Relaxed point defects in Nb2SiC (P63/mmc)

Each is one defect in a periodic cell, named by the atoms that it adds and removes. Nearby atoms may have rearranged, and its site needn't be the most stable one. Unless it was free, the lattice is the bulk crystal's, which may come from another functional.

One Si vacancy (C18Nb36Si17), relaxed in r2SCAN:
71
Lattice="-9.6869 0 0 4.8435 -8.3891 0 0 0 12.3331" pbc="T T T"
C -1.644 -8.372 0.016
C 1.644 -8.372 0.016
C 0 -5.588 0.016
C -4.843 -2.831 0.016
C -1.611 -2.799 0.016
C 1.611 -2.799 0.016
Nb -3.225 -7.459 1.148
Nb 3.225 -7.459 1.148
Nb -4.843 -4.656 1.148
Nb 0 -7.452 1.209
Nb -1.631 -4.67 1.215
Nb 1.631 -4.67 1.215
Nb -6.462 -1.867 1.209
Nb -3.224 -1.867 1.209
Nb 0 -1.846 1.215
Si -1.677 -6.579 3.083
Si 1.677 -6.579 3.083
Si -6.38 -3.756 3.083
Si -3.307 -3.756 3.083
Si 0 -3.729 3.083
Si -8.057 -0.851 3.083
Si -4.843 -0.932 3.083
Si -1.63 -0.851 3.083
Nb -3.225 -7.459 5.018
Nb 0 -7.452 4.958
Nb 3.225 -7.459 5.018
Nb -4.843 -4.656 5.018
Nb -1.631 -4.67 4.952
Nb 1.631 -4.67 4.952
Nb -6.462 -1.867 4.958
Nb -3.224 -1.867 4.958
Nb 0 -1.846 4.952
C -1.644 -8.372 6.15
C 1.644 -8.372 6.15
C -3.223 -5.589 6.186
C 0 -5.588 6.151
C 3.223 -5.589 6.186
C -4.843 -2.831 6.15
C -1.611 -2.799 6.151
C 1.611 -2.799 6.151
C 0 -0.007 6.186
Nb 0 -3.729 7.341
Nb -4.843 -0.932 7.322
Nb -4.843 -6.525 7.393
Nb -1.604 -6.52 7.372
Nb 1.604 -6.52 7.372
Nb -6.467 -3.722 7.372
Nb -3.22 -3.722 7.372
Nb -8.071 -0.944 7.372
Nb -1.616 -0.944 7.372
Si -3.207 -7.47 9.25
Si 0 -7.504 9.25
Si 3.207 -7.47 9.25
Si -1.598 -4.651 9.25
Si 1.598 -4.651 9.25
Si -4.843 -4.635 9.25
Si 0 -1.884 9.25
Si -6.417 -1.841 9.25
Si -3.27 -1.841 9.25
Nb -4.843 -6.525 11.106
Nb -1.604 -6.52 11.128
Nb 1.604 -6.52 11.128
Nb -6.467 -3.722 11.128
Nb -3.22 -3.722 11.128
Nb -8.071 -0.944 11.128
Nb -1.616 -0.944 11.128
Nb 0 -3.729 11.159
Nb -4.843 -0.932 11.178
C -3.223 -5.589 12.314
C 3.223 -5.589 12.314
C 0 -0.007 12.314
